Relaxed surfaces of CsRbHf6O13 (Cm)

Miller indices refer to the conventional cell with roughly a = 17.2 Å, b = 4.0 Å, c = 9.7 Å, beta = 99.6°. A slab's termination, or an adsorbate's site, needn't be the most stable one. Unless it was free, the lattice is the bulk crystal's, which may come from another functional.

A (100) slab (2 Cs, 12 Hf, 26 O and 2 Rb atoms), relaxed in r2SCAN with the first 19 atoms held:
42
Lattice="4.011 0 0 0 9.7394 0 0 0 32.7034" pbc="T T F"
O 2.006 7.027 12.509
O 2.006 4.193 12.936
O 0 9.011 12.865
Hf 2.006 8.872 13.4
O 2.006 1.149 13.92
Rb 0 5.715 14.567
O 2.006 8.3 15.311
Cs 0 1.205 16.045
O 2.006 5.706 16.658
Hf 2.006 7.722 17.219
O 2.006 2.688 17.721
O 0 7.581 17.76
Hf 2.006 4.578 18.24
O 2.006 9.552 18.158
O 0 4.747 18.812
Hf 2.006 1.379 19.277
O 2.006 6.621 19.302
O 0 1.676 19.786
Hf 0 6.921 19.829
O 0 4.424 8.22
Hf 0 6.24 9.04
O 0 1.26 9.196
O 2.006 6.191 9.415
O 0 8.156 9.589
Hf 0 3.11 9.677
O 2.006 3.345 10.321
Hf 0 9.71 10.707
O 0 5.265 10.861
O 2.006 0.262 11.305
Hf 2.006 5.46 11.429
O 0 2.181 11.758
Hf 2.006 2.277 12.34
O 2.006 3.583 20.303
Hf 0 3.744 20.882
O 0 8.466 20.944
O 2.006 0.72 21.333
O 0 5.646 21.431
Hf 0 0.563 21.861
O 0 2.621 22.475
Rb 2.006 7.495 22.891
O 0 9.649 23.655
Cs 2.006 1.866 24.547

A (010) slab (6 Cs, 36 Hf, 78 O and 6 Rb atoms), relaxed in r2SCAN:
126
Lattice="9.7394 0 0 2.8771 16.9363 0 0 0 26.4076" pbc="T T F"
O 7.339 1.559 7.809
O 8.342 14.455 7.885
O 5.289 15.413 7.88
O 4.259 2.417 8.036
O 1.276 2.867 8.005
Cs 8.774 7.562 7.963
O 11.346 14.065 8.009
O 10.392 11.075 8.141
Hf 2.918 3.962 8.248
O 5.045 4.889 8.206
O 2.235 5.857 8.168
O 7.535 12.018 8.212
Hf 9.705 12.962 8.214
Hf 6.483 13.863 8.248
Hf 6.12 3.063 8.265
O 8.12 3.963 8.317
Rb 3.915 9.323 8.304
O 4.497 12.979 8.313
Hf 9.238 1.962 8.406
Hf 3.378 14.992 8.419
O 0.004 0.01 8.572
Rb 2.72 0.65 9.907
O 1.451 8.472 9.888
Cs 9.75 16.311 9.904
Hf 2.034 6.549 10.044
Hf 10.582 10.39 10.02
Hf 5.178 5.524 10.14
O 4.052 7.106 10.134
O 8.573 9.855 10.079
Hf 7.425 11.414 10.133
O 6.181 3.391 10.227
O 3.134 4.335 10.188
Hf 8.392 4.527 10.22
O 9.921 5.694 10.177
O 7.063 6.051 10.167
O 5.534 10.867 10.216
O 2.708 11.222 10.183
Hf 4.222 12.407 10.219
O 9.478 12.609 10.161
O 6.444 13.551 10.216
O 9.088 2.415 10.307
O 3.534 14.529 10.311
O 2.199 5.991 12.102
O 10.408 10.944 12.087
O 7.158 1.366 12.216
O 4.119 2.344 12.242
Hf 2.827 3.914 12.212
O 8.052 3.979 12.241
O 5.015 4.945 12.169
Cs 8.502 7.767 12.157
Rb 4.042 9.197 12.216
O 7.6 11.999 12.163
O 4.572 12.975 12.231
Hf 9.789 13.017 12.191
Hf 6.6 14.035 12.249
O 8.486 14.577 12.214
O 5.464 15.612 12.225
O 1.261 2.805 12.29
Hf 6.002 2.92 12.262
O 11.367 14.113 12.263
Hf 9.164 1.901 12.361
Hf 3.449 15.052 12.355
O 0.006 0.01 12.483
O 1.444 8.478 13.925
Hf 10.603 10.369 14.047
O 9.928 5.645 14.145
Hf 2.01 6.584 14.053
O 2.7 11.273 14.118
Hf 7.441 11.388 14.145
Rb 2.603 0.729 14.191
O 6.161 3.531 14.244
O 3.134 4.507 14.177
Hf 8.351 4.548 14.217
Hf 5.162 5.567 14.159
O 7.048 6.109 14.193
O 4.025 7.144 14.183
O 8.596 9.834 14.192
O 5.557 10.812 14.166
Hf 4.266 12.382 14.196
O 9.49 12.448 14.167
O 6.454 13.413 14.239
O 8.969 2.476 14.321
O 3.637 14.459 14.306
Cs 9.941 16.235 14.251
O 2.095 6.061 16.097
O 10.527 10.883 16.1
O 4.096 2.399 16.191
O 1.269 2.754 16.224
Hf 2.784 3.939 16.189
O 8.039 4.141 16.246
O 5.006 5.083 16.191
O 7.619 11.859 16.181
O 4.572 12.804 16.219
Hf 9.83 12.995 16.188
O 11.36 14.162 16.231
O 8.501 14.519 16.241
O 7.134 1.386 16.329
Hf 5.986 2.946 16.275
Hf 6.616 13.992 16.268
O 5.491 15.574 16.273
Hf 9.144 1.922 16.387
Hf 3.472 15.018 16.363
O 0.012 0.004 16.52
Cs 8.311 7.843 16.504
Rb 4.158 9.118 16.501
O 1.442 8.478 17.836
Hf 1.939 6.524 17.989
Hf 10.676 10.43 18.002
Rb 2.476 0.854 18.104
O 3.059 4.511 18.094
Hf 7.558 11.531 18.142
O 9.559 12.431 18.091
O 6.097 3.55 18.196
Hf 8.266 4.493 18.193
Hf 5.044 5.395 18.16
Hf 4.357 12.431 18.16
O 6.483 13.357 18.201
O 3.673 14.325 18.24
O 8.954 2.607 18.267
O 9.907 5.597 18.399
O 5.697 10.885 18.371
O 2.715 11.335 18.403
Cs 10.213 16.03 18.445
O 6.903 5.987 18.522
O 3.851 6.945 18.528
O 8.777 10.027 18.599

A (100) slab (2 Cs, 12 Hf, 26 O and 2 Rb atoms), relaxed in r2SCAN with the first 19 atoms held:
42
Lattice="4.011 0 0 0 9.7394 0 0 0 32.6694" pbc="T T F"
Hf 2.006 1.379 12.9
O 2.006 6.621 12.925
O 0 1.676 13.409
Hf 0 6.921 13.452
O 2.006 3.576 13.904
Hf 0 3.746 14.463
O 0 8.465 14.6
O 2.006 0.71 14.956
O 0 5.632 15.027
Hf 0 0.571 15.491
O 0 2.588 16.011
Rb 2.006 7.153 16.658
O 0 9.738 17.402
Cs 2.006 2.644 18.136
O 0 7.144 18.749
Hf 0 9.161 19.31
O 0 4.127 19.812
O 2.006 9.019 19.851
O 0 1.251 20.249
Rb 0 6.456 8.408
O 2.006 8.344 9.052
Cs 0 0.93 9.604
O 2.006 5.675 10.238
Hf 2.006 7.747 10.863
O 2.006 2.667 11.303
O 0 7.575 11.39
Hf 2.006 4.567 11.838
O 2.006 9.582 11.77
O 0 4.733 12.421
Hf 0 6.045 20.364
O 2.006 6.136 20.95
Hf 0 2.84 21.306
O 0 8.045 21.397
O 2.006 3.042 21.868
Hf 2.006 8.345 22.004
O 0 4.972 22.398
Hf 2.006 5.206 23.036
O 2.006 0.163 23.119
O 0 2.125 23.324
O 2.006 7.059 23.514
Hf 2.006 2.076 23.693
O 2.006 3.898 24.499

A (110) slab (3 Cs, 18 Hf, 39 O and 3 Rb atoms), relaxed in r2SCAN with the first 21 atoms held:
63
Lattice="8.8205 0 0 -1.5884 9.609 0 0 0 27.7486" pbc="T T F"
Cs -0.91 7.041 12.093
O 1.776 1.024 12.488
O 2.324 3.987 12.731
Hf 3.655 2.002 12.965
O 2.758 7.17 12.955
O 5.009 0.661 13.23
Hf 4.107 5.296 13.198
O 4.957 3.525 13.328
Hf 4.577 8.591 13.435
O 5.405 6.684 13.555
O 6.318 9.459 13.875
O -0.043 2.623 14.186
Hf 0.824 0.722 14.315
O 0.484 5.769 14.431
O 0.435 8.676 14.531
Hf 1.291 3.986 14.55
O 2.644 2.14 14.795
Hf 1.765 7.308 14.789
O 3.087 5.3 15.021
O 3.63 8.294 15.263
Rb 6.315 2.207 15.656
Cs 0.164 7.369 8.055
O 2.697 1.201 8.678
O 3.207 4.152 8.851
O 5.77 0.735 9.006
O 6.131 6.95 8.953
Hf 4.389 2.183 9.084
O 5.749 3.76 9.141
O 3.583 7.329 9.123
Hf 4.783 5.472 9.261
Hf 5.272 8.736 9.541
O 7.109 9.524 9.948
Hf 1.614 0.845 10.344
O 0.847 2.747 10.38
O 1.361 5.904 10.532
Hf 2.173 4.113 10.621
O 1.22 8.779 10.632
O 3.665 2.33 10.923
Hf 2.59 7.459 10.875
O 4.075 5.456 11.122
O 4.551 8.471 11.349
Rb 7.192 2.438 11.601
Cs 7.063 6.806 16.184
O 0.865 0.844 16.398
O 1.335 3.852 16.635
O 1.739 6.976 16.837
Hf 2.839 1.859 16.872
O 4.236 0.57 17.109
Hf 3.24 5.187 17.123
O 4.091 3.403 17.183
O 4.531 6.572 17.407
Hf 3.793 8.479 17.414
O 5.53 9.419 17.8
Hf 0.148 0.574 18.204
Hf 0.651 3.83 18.51
O 1.841 1.98 18.624
O -0.308 5.536 18.712
Hf 1.035 7.128 18.686
O -0.352 8.573 18.738
O 8.102 2.362 18.778
O 2.235 5.145 18.895
O 2.709 8.133 19.078
Rb 5.383 2.013 19.427

A (310) slab (4 Cs, 24 Hf, 52 O and 4 Rb atoms), relaxed in r2SCAN with the first 37 atoms held:
84
Lattice="9.7394 0 0 1.4385 10.3879 0 0 0 29.8938" pbc="T T F"
O 4.034 9.291 12.457
O 8.063 5.58 12.633
Hf 2.818 5.545 12.658
Hf 2.017 8.834 12.781
Rb 2.586 1.769 12.881
O 7.051 8.425 13.072
Hf 5.994 4.721 13.244
O 1.274 4.609 13.323
O 9.927 8.069 13.325
Hf 5.161 8.002 13.373
O 4.108 4.26 13.571
Cs 7.096 0.564 13.737
Hf 9.168 3.882 13.84
O 3.118 7.136 13.988
Hf 8.361 7.156 13.974
O 7.152 3.458 14.141
O 6.164 6.338 14.555
O 2.159 9.555 14.73
O 9.741 2.325 14.946
O 9.029 5.48 15.164
O 4.993 8.697 15.339
O 2.595 1.226 15.727
Hf 2.818 7.868 15.928
O 8.063 7.903 15.903
Hf 0.578 0.769 16.051
Rb 2.586 4.092 16.15
O 5.613 0.36 16.342
Hf 5.994 7.044 16.514
O 8.488 0.004 16.595
O 1.274 6.932 16.593
Hf 5.161 10.325 16.643
O 4.108 6.584 16.841
Cs 7.096 2.887 17.006
Hf 9.168 6.205 17.109
Hf 8.361 9.479 17.243
O 3.118 9.459 17.258
O 7.152 5.781 17.411
O 2.245 4.782 8.353
O 1.417 8.126 8.644
O 5.01 3.982 8.907
Cs 8.465 8.58 9.123
O 4.049 6.97 9.312
Hf 2.903 3.317 9.399
Hf 1.994 6.555 9.431
Rb 3.771 9.722 9.402
O 8.101 3.23 9.511
O 1.273 2.135 9.816
O 4.254 1.72 9.927
Hf 6.074 2.499 9.932
O 7.03 6.1 9.862
Hf 5.138 5.632 10.082
O 9.966 5.773 10.164
O 7.3 0.956 10.392
Hf 9.201 1.699 10.603
Hf 8.381 4.891 10.633
O 3.206 4.589 10.903
O 6.136 3.852 11.405
O 2.213 7.205 11.533
O 0.022 0.115 11.821
O 9.079 3.096 11.99
O 5.016 6.349 12.128
O 6.212 8.706 17.907
O 0.625 1.484 18.052
O 9.744 4.611 18.289
O 9.03 7.9 18.5
O 3.569 0.703 18.622
O 6.758 0.051 19.157
Hf 0.497 2.947 19.335
Rb 2.592 6.419 19.263
Hf 2.831 10.1 19.263
O 2.389 3.657 19.638
Hf 6.002 9.369 19.859
O 1.365 9.062 19.999
Hf 3.564 2.077 20.064
O 5.38 2.969 20.119
O 4.163 8.828 20.07
O 8.417 2.629 20.212
Cs 7.01 5.386 20.291
Hf 9.138 8.991 20.316
O 1.638 1.321 20.483
Hf 6.778 1.526 20.564
O 7.327 8.216 20.771
O 4.749 0.641 21.03
O 7.579 0.095 21.626
